Relaxed structures from a DFT study of these cases:
- Mo(CO)6 adsorbed on a full inhibitor layer of 2,2,6,6-tetramethyl-3,5-heptanedione (enol) (bound by Hthd + OH* → C11H19O2* + H2O; 1.8 per nm²) on amorphous Al2O3 with 7.2 OH per nm²
- the reaction [C11H19O2]* + Mo(CO)6 → [C11H19O2]Mo(CO)5* + CO at a full inhibitor layer of 2,2,6,6-tetramethyl-3,5-heptanedione (enol) (bound by Hthd + OH* → C11H19O2* + H2O; 1.8 per nm²) on amorphous Al2O3 with 7.2 OH per nm²
- the reaction Mo(CO)6 → Mo(CO)5* + CO at a full inhibitor layer of 2,2,6,6-tetramethyl-3,5-heptanedione (enol) (bound by Hthd + OH* → C11H19O2* + H2O; 1.8 per nm²) on amorphous Al2O3 with 7.2 OH per nm²
- Mo(CO)6 adsorbed on a full inhibitor layer of 2,2,6,6-tetramethyl-3,5-heptanedione (enol) (bound by Hthd + OH* → C11H19O2* + H2O; 1.8 per nm²), less one molecule per cell, on amorphous Al2O3 with 7.2 OH per nm²
- the reaction Mo(CO)6 → Mo(CO)5* + CO at a full inhibitor layer of 2,2,6,6-tetramethyl-3,5-heptanedione (enol) (bound by Hthd + OH* → C11H19O2* + H2O; 1.8 per nm²), less one molecule per cell, on amorphous Al2O3 with 7.2 OH per nm²
- the reaction [C11H19O2]* + Mo(CO)6 → [C11H19O2]Mo(CO)5* + CO at a full inhibitor layer of 2,2,6,6-tetramethyl-3,5-heptanedione (enol) (bound by Hthd + OH* → C11H19O2* + H2O; 1.8 per nm²), less one molecule per cell, on amorphous Al2O3 with 7.2 OH per nm²

They can include metastable forms and reference structures, such as a clean host or a free molecule. Learned potentials proposed many of the starting structures, and made any amorphous part.

A slab (Al36C28H50MoO69), relaxed in r2SCAN+rVV10 with the first 52 atoms held:
184
Lattice="10.3634 0 0 -0.0736 10.699 0 0 0 32.5" pbc="T T F"
H 0.559 4.656 6
H 9.607 0.713 6.199
H 5.632 10.403 6.731
O 0.467 5.129 6.829
O 9.748 10.666 6.761
H 9.216 6.821 7.071
O 5.081 10.394 7.52
H 5.85 3.325 7.611
H 1.074 0.032 7.696
O 8.667 6.339 7.703
O 9.895 2.857 7.856
O 7.309 9.059 7.923
O 7.394 1.112 8.008
O 5.21 2.731 8.013
O 2.407 3.369 8.13
Al 9.449 4.684 8.081
Al 1.776 5.05 8.104
O 2.843 6.349 8.106
Al 8.641 10.293 8.097
O 1.708 0.529 8.281
Al 1.059 2.227 8.485
Al 5.694 1.061 8.626
O 7.882 4.029 8.639
O 9.609 8.793 8.656
Al 8.473 2.212 8.85
Al 5.698 9.097 8.78
Al 8.071 7.672 8.858
O 3.776 9.044 9.201
Al 3.864 3.176 9.336
O 0.419 4.942 9.326
O 9.387 0.712 9.424
Al 3.141 7.388 9.432
O 4.031 1.361 9.509
O 6.329 7.542 9.528
Al 2.936 10.63 9.5
O 5.972 10.427 9.972
Al 6.879 4.149 10.114
O 0.801 2.328 10.245
O 5.134 4.168 10.174
Al 10.305 8.272 10.16
O 1.593 7.613 10.329
O 9.011 7.104 10.36
O 7.605 2.534 10.503
O 2.728 4.054 10.619
Al 0.226 0.58 10.739
O 4.096 6.629 10.674
Al 0.954 4.024 10.781
O 1.936 10.629 10.955
O 7.274 5.504 11.122
Al 5.875 6.843 11.183
O 9.971 9.604 11.252
Al 4.009 4.947 11.604
Al 5.896 10.113 11.634
Al 8.887 5.928 11.699
O 10.064 4.578 11.936
Al 8.009 1.825 12.09
Al 2 7.282 12.089
O 9.72 1.298 12.221
O 6.394 8.44 12.163
O 4.394 10.506 12.488
O 6.875 0.559 12.58
O 2.496 5.667 12.582
O 5.233 5.969 12.621
O 4.541 3.559 12.741
O 0.297 7.453 12.706
Al 2.552 10.411 12.705
Al 10.106 9.146 12.898
O 2.736 8.548 13.08
O 7.621 3.137 13.164
O 2.353 1.414 13.343
O 8.655 5.935 13.515
O 0.862 10.256 13.566
Al 0.361 1.235 13.744
Al 3.513 2.604 13.811
Al 6.018 3.334 13.777
Al 9.73 4.373 13.81
Al 7.083 8.492 13.833
Al 5.352 0.247 14
O 8.827 8.67 13.973
O 0.428 2.976 14.101
Al 2.303 5.385 14.327
Al 5.15 6.131 14.324
O 5.072 1.908 14.492
H 1.288 3.266 14.539
Al 10.02 7.069 14.501
O 0.588 5.536 14.572
O 6.535 7.121 14.746
O 6.567 9.947 14.739
O 2.745 3.795 14.808
O 6.07 4.708 14.927
O 3.527 6.62 14.898
Al 2.849 8.352 14.946
O 3.799 10.017 14.908
O 9.381 1.043 15.016
Al 7.681 5.619 15.074
O 8.709 4.12 15.329
O 1.048 8.069 15.262
Al 8.026 10.622 15.565
H 3.693 10.359 15.805
O 8.863 6.757 15.946
Al 8.927 2.557 16.142
O 7.409 1.464 16.249
H 0.863 8.422 16.174
H 2.525 1.822 16.251
H 8.523 7.614 16.29
H 5.521 7.73 16.617
O 8.364 9.406 16.743
O 3.125 8.54 16.798
H 6.751 1.61 16.93
O 0.242 2.424 16.904
H 2.695 4.186 17.132
H 9.256 9.388 17.148
C 2.705 1.44 17.254
H 2.221 0.464 17.353
H 3.784 1.325 17.393
H 5.348 10.046 17.356
H 5.034 6.36 17.637
C 5.499 7.35 17.632
O 0.474 9.105 17.62
O 8.276 3.157 17.827
H 6.536 7.257 17.962
C 0.68 2.651 18.083
C 2.862 3.793 18.135
C 3.303 8.445 18.061
C 2.175 2.422 18.3
H 3.941 3.672 18.274
C 5.389 9.717 18.398
C 4.754 8.32 18.54
H 6.445 9.674 18.677
H 6.451 4.545 18.764
H 8.769 7.858 18.75
C 0.933 8.846 18.761
C 8.859 3.318 18.947
H 2.498 4.51 18.874
C 2.286 8.53 19.007
H 4.876 10.446 19.031
H 9.046 10.377 18.974
C 10.229 3.114 19.121
H 7.613 5.717 19.386
H 6.502 2.148 19.52
C 7.027 4.834 19.643
H 9.872 6.751 19.58
C 2.487 1.871 19.693
C 9.33 7.697 19.672
H 2.038 0.887 19.85
H 3.571 1.764 19.79
C 10.298 8.862 19.934
C 9.514 10.181 19.94
C 4.889 7.854 19.99
H 2.577 8.392 20.031
H 0.3 3.274 20.093
C 7.934 3.689 20.102
H 4.406 6.887 20.141
H 10.23 0.328 20.194
H 5.95 7.742 20.223
C 7.067 2.455 20.403
H 6.332 5.104 20.441
H 2.152 2.541 20.485
H 8.624 7.612 20.503
H 7.672 1.61 20.738
H 4.474 8.57 20.7
H 8.724 10.124 20.694
H 6.354 2.703 21.195
H 9.35 4.939 21.191
C 0.58 8.671 21.307
C 8.682 4.094 21.371
H 1.076 7.701 21.394
H 1.31 9.454 21.523
O 3.789 4.612 21.582
O 4.951 0.163 21.816
H 9.264 3.267 21.781
H 7.961 4.397 22.134
H 10.169 8.718 22.076
C 3.764 3.787 22.37
C 4.497 0.94 22.517
O 0.765 1.48 22.906
C 1.815 1.785 23.235
Mo 3.713 2.326 23.815
C 5.622 2.844 24.367
O 6.689 3.131 24.656
C 2.933 3.693 25.136
C 3.67 0.897 25.29
O 2.502 4.452 25.87
O 3.643 0.103 26.109

A slab (Al36C28H50MoO69), relaxed in r2SCAN+rVV10 with the first 52 atoms held:
184
Lattice="10.3634 0 0 -0.0736 10.699 0 0 0 32.5" pbc="T T F"
H 0.559 4.656 6
H 9.607 0.713 6.199
H 5.632 10.403 6.731
O 0.467 5.129 6.829
O 9.748 10.666 6.761
H 9.216 6.821 7.071
O 5.081 10.394 7.52
H 5.85 3.325 7.611
H 1.074 0.032 7.696
O 8.667 6.339 7.703
O 9.895 2.857 7.856
O 7.309 9.059 7.923
O 7.394 1.112 8.008
O 5.21 2.731 8.013
O 2.407 3.369 8.13
Al 9.449 4.684 8.081
Al 1.776 5.05 8.104
O 2.843 6.349 8.106
Al 8.641 10.293 8.097
O 1.708 0.529 8.281
Al 1.059 2.227 8.485
Al 5.694 1.061 8.626
O 7.882 4.029 8.639
O 9.609 8.793 8.656
Al 8.473 2.212 8.85
Al 5.698 9.097 8.78
Al 8.071 7.672 8.858
O 3.776 9.044 9.201
Al 3.864 3.176 9.336
O 0.419 4.942 9.326
O 9.387 0.712 9.424
Al 3.141 7.388 9.432
O 4.031 1.361 9.509
O 6.329 7.542 9.528
Al 2.936 10.63 9.5
O 5.972 10.427 9.972
Al 6.879 4.149 10.114
O 0.801 2.328 10.245
O 5.134 4.168 10.174
Al 10.305 8.272 10.16
O 1.593 7.613 10.329
O 9.011 7.104 10.36
O 7.605 2.534 10.503
O 2.728 4.054 10.619
Al 0.226 0.58 10.739
O 4.096 6.629 10.674
Al 0.954 4.024 10.781
O 1.936 10.629 10.955
O 7.274 5.504 11.122
Al 5.875 6.843 11.183
O 9.971 9.604 11.252
Al 4.009 4.947 11.604
Al 5.895 10.112 11.634
Al 8.887 5.929 11.699
O 10.063 4.577 11.935
Al 8.009 1.825 12.09
Al 1.999 7.28 12.088
O 9.719 1.297 12.221
O 6.392 8.441 12.167
O 4.393 10.506 12.487
O 6.874 0.561 12.579
O 2.495 5.666 12.582
O 5.234 5.969 12.621
O 4.542 3.559 12.742
O 0.295 7.45 12.703
Al 2.551 10.41 12.704
Al 10.105 9.144 12.898
O 2.735 8.548 13.078
O 7.625 3.138 13.165
O 2.355 1.413 13.344
O 8.65 5.932 13.517
O 0.86 10.255 13.566
Al 0.357 1.234 13.745
Al 3.514 2.603 13.811
Al 6.02 3.335 13.776
Al 9.724 4.368 13.81
Al 7.081 8.494 13.838
Al 5.35 0.247 13.999
O 8.826 8.663 13.97
O 0.426 2.975 14.1
Al 2.301 5.383 14.326
Al 5.15 6.131 14.323
O 5.075 1.909 14.493
H 1.288 3.266 14.535
Al 10.018 7.066 14.499
O 0.584 5.533 14.569
O 6.569 9.954 14.74
O 2.743 3.793 14.807
O 6.528 7.126 14.757
O 6.071 4.709 14.927
O 3.526 6.616 14.896
Al 2.85 8.348 14.943
O 3.803 10.01 14.906
O 9.374 1.047 15.014
Al 7.68 5.619 15.077
O 8.707 4.118 15.335
O 1.051 8.064 15.258
Al 8.025 10.628 15.572
H 3.701 10.348 15.806
O 8.863 6.756 15.945
H 2.504 1.782 16.206
Al 8.934 2.56 16.152
H 0.866 8.415 16.172
O 7.42 1.465 16.282
H 8.523 7.616 16.286
H 5.464 7.538 16.672
O 8.37 9.4 16.734
O 3.139 8.529 16.798
O 0.252 2.404 16.897
H 6.769 1.605 16.971
H 2.754 4.131 17.133
H 9.265 9.377 17.132
C 2.697 1.386 17.2
H 5.38 9.933 17.245
H 2.204 0.414 17.294
H 3.778 1.257 17.318
O 0.478 9.086 17.604
C 5.47 7.253 17.718
O 8.311 3.173 17.849
H 5 6.271 17.828
H 6.514 7.184 18.03
C 0.709 2.627 18.069
C 2.921 3.713 18.125
C 3.302 8.426 18.062
H 3.999 3.559 18.247
C 2.2 2.358 18.27
C 5.417 9.677 18.306
C 4.752 8.31 18.551
H 6.473 9.63 18.584
H 8.769 7.8 18.696
C 0.924 8.804 18.745
H 6.424 4.396 18.834
H 2.585 4.425 18.882
H 4.923 10.458 18.891
C 8.912 3.331 18.96
C 2.275 8.485 18.998
H 8.992 10.297 18.956
C 10.283 3.114 19.114
H 7.498 5.668 19.415
H 9.865 6.694 19.535
C 2.508 1.764 19.646
C 9.318 7.637 19.624
H 3.588 1.625 19.735
H 6.694 2.008 19.664
C 6.996 4.742 19.695
H 2.035 0.788 19.779
C 10.277 8.805 19.906
C 9.488 10.12 19.91
C 4.885 7.96 20.034
H 2.555 8.334 20.024
H 10.208 0.273 20.129
H 0.373 3.279 20.076
C 8.008 3.684 20.14
H 4.382 7.019 20.271
H 5.945 7.843 20.271
H 8.602 7.546 20.446
H 2.196 2.418 20.461
C 7.26 2.393 20.515
H 6.304 4.962 20.511
H 4.487 8.744 20.682
H 8.722 10.074 20.689
H 7.951 1.616 20.848
H 9.384 5.064 21.121
H 6.559 2.6 21.327
C 0.546 8.605 21.283
C 8.778 4.189 21.361
H 1.048 7.639 21.365
O 2.195 5.072 21.503
H 1.269 9.392 21.515
H 9.428 3.417 21.775
H 10.127 8.641 22.045
H 8.07 4.474 22.142
C 2.284 4.299 22.339
O 4.464 1.053 22.354
O 0.063 1.146 22.818
C 3.752 1.763 22.893
C 0.904 1.818 23.198
Mo 2.442 2.981 23.909
C 4.018 4.092 24.619
C 1.098 4.145 24.939
O 4.905 4.697 25.005
C 2.594 1.747 25.543
O 0.342 4.782 25.508
O 2.679 1.078 26.463

A slab (Al36C28H50MoO69), relaxed in r2SCAN+rVV10 with the first 52 atoms held:
184
Lattice="10.3634 0 0 -0.0736 10.699 0 0 0 32.5" pbc="T T F"
H 0.559 4.656 6
H 9.607 0.713 6.199
H 5.632 10.403 6.731
O 0.467 5.129 6.829
O 9.748 10.666 6.761
H 9.216 6.821 7.071
O 5.081 10.394 7.52
H 5.85 3.325 7.611
H 1.074 0.032 7.696
O 8.667 6.339 7.703
O 9.895 2.857 7.856
O 7.309 9.059 7.923
O 7.394 1.112 8.008
O 5.21 2.731 8.013
O 2.407 3.369 8.13
Al 9.449 4.684 8.081
Al 1.776 5.05 8.104
O 2.843 6.349 8.106
Al 8.641 10.293 8.097
O 1.708 0.529 8.281
Al 1.059 2.227 8.485
Al 5.694 1.061 8.626
O 7.882 4.029 8.639
O 9.609 8.793 8.656
Al 8.473 2.212 8.85
Al 5.698 9.097 8.78
Al 8.071 7.672 8.858
O 3.776 9.044 9.201
Al 3.864 3.176 9.336
O 0.419 4.942 9.326
O 9.387 0.712 9.424
Al 3.141 7.388 9.432
O 4.031 1.361 9.509
O 6.329 7.542 9.528
Al 2.936 10.63 9.5
O 5.972 10.427 9.972
Al 6.879 4.149 10.114
O 0.801 2.328 10.245
O 5.134 4.168 10.174
Al 10.305 8.272 10.16
O 1.593 7.613 10.329
O 9.011 7.104 10.36
O 7.605 2.534 10.503
O 2.728 4.054 10.619
Al 0.226 0.58 10.739
O 4.096 6.629 10.674
Al 0.954 4.024 10.781
O 1.936 10.629 10.955
O 7.274 5.504 11.122
Al 5.875 6.843 11.183
O 9.971 9.604 11.252
Al 4.009 4.947 11.604
Al 5.895 10.112 11.635
Al 8.886 5.93 11.698
O 10.063 4.58 11.933
Al 8.009 1.824 12.089
Al 2 7.282 12.091
O 9.72 1.295 12.222
O 6.394 8.44 12.166
O 4.393 10.502 12.494
O 6.875 0.559 12.579
O 2.496 5.667 12.581
O 5.234 5.969 12.621
O 4.543 3.556 12.74
O 0.297 7.455 12.707
Al 2.551 10.404 12.704
Al 10.104 9.146 12.897
O 2.737 8.546 13.086
O 7.622 3.135 13.162
O 2.356 1.407 13.347
O 8.652 5.94 13.513
O 0.862 10.253 13.563
Al 0.367 1.233 13.741
Al 3.515 2.599 13.809
Al 6.019 3.332 13.777
Al 9.729 4.375 13.803
Al 7.082 8.493 13.838
Al 5.353 0.243 14.005
O 8.827 8.67 13.975
O 0.428 2.978 14.088
Al 2.302 5.383 14.324
Al 5.15 6.13 14.324
O 5.072 1.906 14.495
H 1.286 3.266 14.532
Al 10.02 7.07 14.502
O 0.587 5.537 14.567
O 6.575 9.952 14.741
O 2.742 3.791 14.798
O 6.528 7.125 14.757
O 6.072 4.708 14.925
O 3.527 6.614 14.899
O 3.811 9.998 14.925
O 9.399 1.041 15.023
Al 2.851 8.344 14.955
Al 7.681 5.62 15.073
O 8.71 4.123 15.319
O 1.05 8.067 15.268
Al 8.037 10.624 15.566
H 3.716 10.335 15.825
O 8.863 6.756 15.945
Al 8.947 2.566 16.133
O 7.425 1.471 16.245
H 0.866 8.397 16.189
H 2.473 1.624 16.268
H 8.522 7.613 16.291
H 5.472 7.524 16.682
O 8.365 9.401 16.74
O 3.125 8.513 16.821
H 6.755 1.625 16.911
O 0.272 2.467 16.883
H 2.8 3.977 16.986
H 9.253 9.365 17.151
C 2.656 1.287 17.288
H 5.4 9.899 17.299
H 2.14 0.335 17.439
H 3.733 1.135 17.417
O 0.455 9.048 17.644
C 5.439 7.203 17.717
O 8.304 3.17 17.813
H 4.928 6.238 17.78
C 2.939 3.664 18.02
C 0.697 2.609 18.081
H 6.471 7.08 18.054
C 3.294 8.417 18.085
H 4.011 3.5 18.18
C 2.189 2.346 18.29
C 5.438 9.616 18.354
C 4.742 8.26 18.57
H 6.494 9.542 18.622
H 2.608 4.458 18.689
H 6.506 4.543 18.815
H 8.801 7.752 18.83
C 0.921 8.823 18.788
C 8.864 3.23 18.954
C 2.278 8.52 19.031
H 8.969 10.283 18.955
H 4.965 10.395 18.959
C 10.229 2.991 19.138
H 6.455 2.096 19.323
H 7.648 5.617 19.628
C 2.51 1.87 19.71
C 7.041 4.719 19.748
H 9.916 6.72 19.735
H 3.576 1.64 19.772
C 9.355 7.657 19.766
C 9.464 10.151 19.917
H 1.956 0.966 19.975
C 4.868 7.872 20.045
C 10.29 8.862 19.966
H 10.156 0.331 20.112
H 0.281 3.059 20.129
C 7.91 3.511 20.112
H 2.569 8.393 20.057
C 7.008 2.271 20.249
H 4.34 6.939 20.258
H 5.925 7.72 20.277
H 7.59 1.376 20.475
H 2.304 2.64 20.456
H 6.311 4.901 20.541
O 1.705 5.5 20.634
H 8.64 7.608 20.593
H 4.493 8.649 20.715
H 8.694 10.106 20.692
H 6.287 2.429 21.054
C 0.582 8.773 21.346
C 8.626 3.77 21.434
H 9.305 4.623 21.352
H 1.119 7.835 21.487
H 1.277 9.598 21.518
C 1.836 5.17 21.719
H 9.193 2.898 21.765
H 10.17 8.83 22.114
H 7.89 4.001 22.207
O 1.085 1.654 22.999
O 5.102 3.783 23.057
C 1.44 2.711 23.244
C 4.019 4.073 23.276
Mo 2.081 4.617 23.675
C 0.147 5.189 24.084
C 2.711 6.531 24.084
O 9.444 5.522 24.317
O 3.059 7.597 24.292
C 2.341 4.092 25.647
O 2.489 3.797 26.739

A slab (Al36C28H50MoO69), relaxed in r2SCAN+rVV10 with the first 52 atoms held:
184
Lattice="10.3634 0 0 -0.0736 10.699 0 0 0 32.5" pbc="T T F"
H 0.559 4.656 6
H 9.607 0.713 6.199
H 5.632 10.403 6.731
O 0.467 5.129 6.829
O 9.748 10.666 6.761
H 9.216 6.821 7.071
O 5.081 10.394 7.52
H 5.85 3.325 7.611
H 1.074 0.032 7.696
O 8.667 6.339 7.703
O 9.895 2.857 7.856
O 7.309 9.059 7.923
O 7.394 1.112 8.008
O 5.21 2.731 8.013
O 2.407 3.369 8.13
Al 9.449 4.684 8.081
Al 1.776 5.05 8.104
O 2.843 6.349 8.106
Al 8.641 10.293 8.097
O 1.708 0.529 8.281
Al 1.059 2.227 8.485
Al 5.694 1.061 8.626
O 7.882 4.029 8.639
O 9.609 8.793 8.656
Al 8.473 2.212 8.85
Al 5.698 9.097 8.78
Al 8.071 7.672 8.858
O 3.776 9.044 9.201
Al 3.864 3.176 9.336
O 0.419 4.942 9.326
O 9.387 0.712 9.424
Al 3.141 7.388 9.432
O 4.031 1.361 9.509
O 6.329 7.542 9.528
Al 2.936 10.63 9.5
O 5.972 10.427 9.972
Al 6.879 4.149 10.114
O 0.801 2.328 10.245
O 5.134 4.168 10.174
Al 10.305 8.272 10.16
O 1.593 7.613 10.329
O 9.011 7.104 10.36
O 7.605 2.534 10.503
O 2.728 4.054 10.619
Al 0.226 0.58 10.739
O 4.096 6.629 10.674
Al 0.954 4.024 10.781
O 1.936 10.629 10.955
O 7.274 5.504 11.122
Al 5.875 6.843 11.183
O 9.971 9.604 11.252
Al 4.009 4.947 11.604
Al 5.902 10.109 11.635
Al 8.886 5.93 11.695
O 10.06 4.582 11.931
Al 8.013 1.824 12.089
Al 1.992 7.28 12.091
O 9.726 1.303 12.211
O 6.402 8.437 12.175
O 4.404 10.5 12.494
O 6.887 0.552 12.582
O 2.493 5.667 12.578
O 5.233 5.977 12.628
O 4.538 3.559 12.741
O 0.278 7.452 12.691
Al 2.56 10.411 12.7
Al 10.107 9.151 12.9
O 7.619 3.145 13.146
O 2.723 8.55 13.086
O 2.372 1.406 13.348
O 8.646 5.944 13.514
O 0.862 10.263 13.566
Al 0.376 1.252 13.728
Al 3.529 2.595 13.826
Al 6.02 3.343 13.764
Al 9.732 4.367 13.802
Al 7.079 8.486 13.852
Al 5.38 0.243 14.007
O 8.828 8.692 13.998
O 0.458 2.993 14.064
Al 2.307 5.371 14.323
Al 5.146 6.141 14.335
O 5.102 1.909 14.49
H 1.308 3.272 14.53
Al 9.995 7.049 14.475
O 0.593 5.545 14.559
O 2.757 3.79 14.814
O 6.525 7.13 14.788
O 6.613 9.959 14.759
O 6.067 4.711 14.921
O 3.512 6.618 14.893
O 3.867 9.991 14.913
O 9.389 1.075 14.972
Al 2.856 8.354 14.952
Al 7.674 5.605 15.084
O 1 8.097 15.233
O 8.707 4.103 15.305
Al 8.114 10.6 15.538
H 3.835 10.248 15.845
O 8.874 6.726 15.935
H 0.662 8.674 15.931
Al 8.941 2.567 16.172
H 2.494 1.753 16.291
H 8.583 7.578 16.322
O 7.516 1.363 16.382
O 8.683 9.385 16.664
O 3.136 8.552 16.757
O 0.239 2.411 16.908
H 5.631 8.533 16.966
H 6.856 1.507 17.062
H 2.664 4.122 17.193
C 2.693 1.387 17.296
H 5.196 6.845 17.255
H 2.254 0.391 17.409
H 3.777 1.308 17.429
H 8.593 9.559 17.604
C 5.468 7.785 17.741
O 8.282 3.246 17.804
H 1.006 8.523 17.918
C 3.06 8.42 18.044
C 0.649 2.572 18.118
C 2.804 3.73 18.201
H 9.7 7.611 18.228
C 2.137 2.348 18.35
H 6.413 7.629 18.269
H 3.879 3.632 18.384
C 1.812 8.503 18.642
H 4.953 10.302 18.636
H 6.302 4.276 18.823
C 4.399 8.199 18.753
H 2.394 4.435 18.927
H 9.907 10.227 18.925
C 8.823 3.264 18.96
C 10.177 2.968 19.159
H 4.047 6.14 19.331
C 9.593 7.402 19.289
C 4.821 9.528 19.4
H 6.618 1.85 19.509
H 7.298 5.54 19.549
H 10.038 6.422 19.476
H 8.522 7.333 19.504
C 2.443 1.791 19.741
C 6.834 4.568 19.729
H 3.519 1.627 19.824
C 4.298 7.092 19.805
H 1.945 0.834 19.917
H 5.776 9.394 19.919
H 8.505 9.789 19.944
C 9.6 9.849 19.906
C 1.368 8.598 19.995
C 7.882 3.526 20.125
H 4.082 9.87 20.123
H 0.221 3.044 20.152
C 10.206 8.467 20.205
H 5.265 6.978 20.3
C 7.176 2.181 20.39
H 2.166 2.48 20.541
H 6.111 4.68 20.538
H 3.559 7.318 20.567
H 9.915 10.585 20.649
H 7.894 1.404 20.663
O 2.118 8.858 20.96
H 6.469 2.296 21.211
H 9.217 4.858 21.221
C 8.604 3.972 21.397
C 9.868 8.077 21.642
H 8.786 7.965 21.743
H 9.24 3.186 21.807
C 2.096 5.191 21.788
H -0.032 7.126 21.91
H 7.866 4.22 22.161
O 4.516 1.39 22.316
O 3.024 5.11 22.421
H 10.194 8.827 22.358
C 3.873 0.444 22.454
O 5.458 7.909 22.977
C 4.443 8.442 22.953
Mo 2.713 9.537 23.037
C 1.2 0.117 23.148
O 0.366 0.904 23.216
C 1.74 7.997 23.993
O 1.25 7.177 24.623
C 3.248 10.105 24.832
O 3.567 10.443 25.885

A slab (Al36C27H50MoO68), relaxed in r2SCAN+rVV10 with the first 52 atoms held:
182
Lattice="10.3634 0 0 -0.0736 10.699 0 0 0 32.5" pbc="T T F"
H 0.559 4.656 6
H 9.607 0.713 6.199
H 5.632 10.403 6.731
O 0.467 5.129 6.829
O 9.748 10.666 6.761
H 9.216 6.821 7.071
O 5.081 10.394 7.52
H 5.85 3.325 7.611
H 1.074 0.032 7.696
O 8.667 6.339 7.703
O 9.895 2.857 7.856
O 7.309 9.059 7.923
O 7.394 1.112 8.008
O 5.21 2.731 8.013
O 2.407 3.369 8.13
Al 9.449 4.684 8.081
Al 1.776 5.05 8.104
O 2.843 6.349 8.106
Al 8.641 10.293 8.097
O 1.708 0.529 8.281
Al 1.059 2.227 8.485
Al 5.694 1.061 8.626
O 7.882 4.029 8.639
O 9.609 8.793 8.656
Al 8.473 2.212 8.85
Al 5.698 9.097 8.78
Al 8.071 7.672 8.858
O 3.776 9.044 9.201
Al 3.864 3.176 9.336
O 0.419 4.942 9.326
O 9.387 0.712 9.424
Al 3.141 7.388 9.432
O 4.031 1.361 9.509
O 6.329 7.542 9.528
Al 2.936 10.63 9.5
O 5.972 10.427 9.972
Al 6.879 4.149 10.114
O 0.801 2.328 10.245
O 5.134 4.168 10.174
Al 10.305 8.272 10.16
O 1.593 7.613 10.329
O 9.011 7.104 10.36
O 7.605 2.534 10.503
O 2.728 4.054 10.619
Al 0.226 0.58 10.739
O 4.096 6.629 10.674
Al 0.954 4.024 10.781
O 1.936 10.629 10.955
O 7.274 5.504 11.122
Al 5.875 6.843 11.183
O 9.971 9.604 11.252
Al 4.009 4.947 11.604
Al 5.902 10.111 11.636
Al 8.885 5.931 11.694
O 10.06 4.584 11.93
Al 8.013 1.824 12.089
Al 1.993 7.28 12.092
O 9.727 1.304 12.211
O 6.404 8.438 12.173
O 4.405 10.5 12.5
O 6.89 0.548 12.583
O 2.492 5.665 12.579
O 5.233 5.976 12.626
O 4.535 3.56 12.745
O 0.28 7.458 12.696
Al 2.561 10.41 12.7
Al 10.107 9.155 12.901
O 7.615 3.143 13.145
O 2.726 8.55 13.087
O 2.374 1.406 13.351
O 8.65 5.951 13.512
O 0.866 10.265 13.564
Al 0.382 1.255 13.725
Al 3.529 2.595 13.833
Al 6.019 3.343 13.766
Al 9.738 4.374 13.8
Al 7.081 8.49 13.848
Al 5.381 0.24 14.015
O 8.83 8.708 14.006
O 0.462 2.998 14.058
Al 2.31 5.367 14.325
Al 5.149 6.14 14.332
O 5.102 1.907 14.493
H 1.307 3.272 14.536
Al 10.001 7.053 14.477
O 0.596 5.547 14.559
O 2.757 3.787 14.824
O 6.528 7.13 14.779
O 6.617 9.956 14.763
O 6.069 4.712 14.92
O 3.515 6.614 14.889
O 3.875 9.981 14.923
O 9.398 1.078 14.97
Al 2.861 8.348 14.953
Al 7.674 5.612 15.078
O 1.005 8.099 15.235
O 8.705 4.111 15.297
Al 8.128 10.593 15.531
O 8.876 6.731 15.932
H 0.678 8.661 15.949
H 3.853 10.224 15.859
Al 8.926 2.576 16.16
H 2.436 1.652 16.316
H 8.587 7.579 16.327
O 7.518 1.356 16.37
O 8.699 9.398 16.682
O 3.14 8.53 16.759
O 0.225 2.462 16.902
H 5.63 8.411 16.939
H 6.86 1.485 17.055
H 2.554 4.004 17.229
H 5.157 6.726 17.204
C 2.631 1.273 17.318
H 2.201 0.272 17.417
H 3.715 1.199 17.458
H 8.587 9.58 17.617
C 5.458 7.652 17.703
O 8.257 3.246 17.799
H 1.004 8.386 17.934
C 3.067 8.328 18.039
C 0.576 2.424 18.138
C 2.709 3.611 18.233
H 6.404 7.465 18.219
H 9.617 7.659 18.26
C 2.063 2.219 18.382
H 3.786 3.526 18.406
C 1.821 8.37 18.645
H 5 10.163 18.615
C 4.407 8.072 18.733
H 6.143 2.105 18.927
C 8.712 3.002 18.968
H 2.3 4.308 18.967
H 6.531 4.58 19.011
C 10.039 2.607 19.187
H 9.797 10.104 19.224
H 4.029 6.012 19.273
H 10.057 6.309 19.295
C 9.594 7.299 19.285
C 4.867 9.39 19.38
H 8.543 7.182 19.564
H 7.222 0.976 19.789
H 3.45 1.499 19.846
C 2.374 1.66 19.769
C 4.309 6.945 19.766
H 1.883 0.7 19.944
C 6.705 1.938 19.851
H 5.83 9.233 19.876
C 6.937 4.422 20.011
C 1.408 8.444 20.009
C 7.696 3.094 20.098
H 4.151 9.745 20.119
H 0.021 2.477 20.198
H 5.287 6.801 20.229
C 9.613 9.636 20.196
H 7.592 5.26 20.258
C 10.264 8.245 20.286
H 8.532 9.548 20.353
H 2.098 2.349 20.568
H 3.594 7.157 20.556
H 5.989 1.885 20.672
H 6.112 4.417 20.726
O 2.177 8.747 20.946
H 10.009 10.307 20.961
C 8.31 2.938 21.486
H 8.777 1.961 21.624
H 9.056 3.711 21.683
C 10.045 7.669 21.685
H 0.181 6.704 21.795
H 8.976 7.522 21.854
H 7.527 3.034 22.239
O 4.347 1.407 22.404
C 3.802 0.398 22.513
H 0.056 8.332 22.461
O 5.806 8.132 22.645
C 4.721 8.5 22.727
Mo 2.878 9.33 23.018
C 1.164 10.375 23.416
O 0.336 0.337 23.674
C 2.181 7.581 23.852
O 1.853 6.64 24.413
C 3.484 9.784 24.823
O 3.837 10.053 25.887
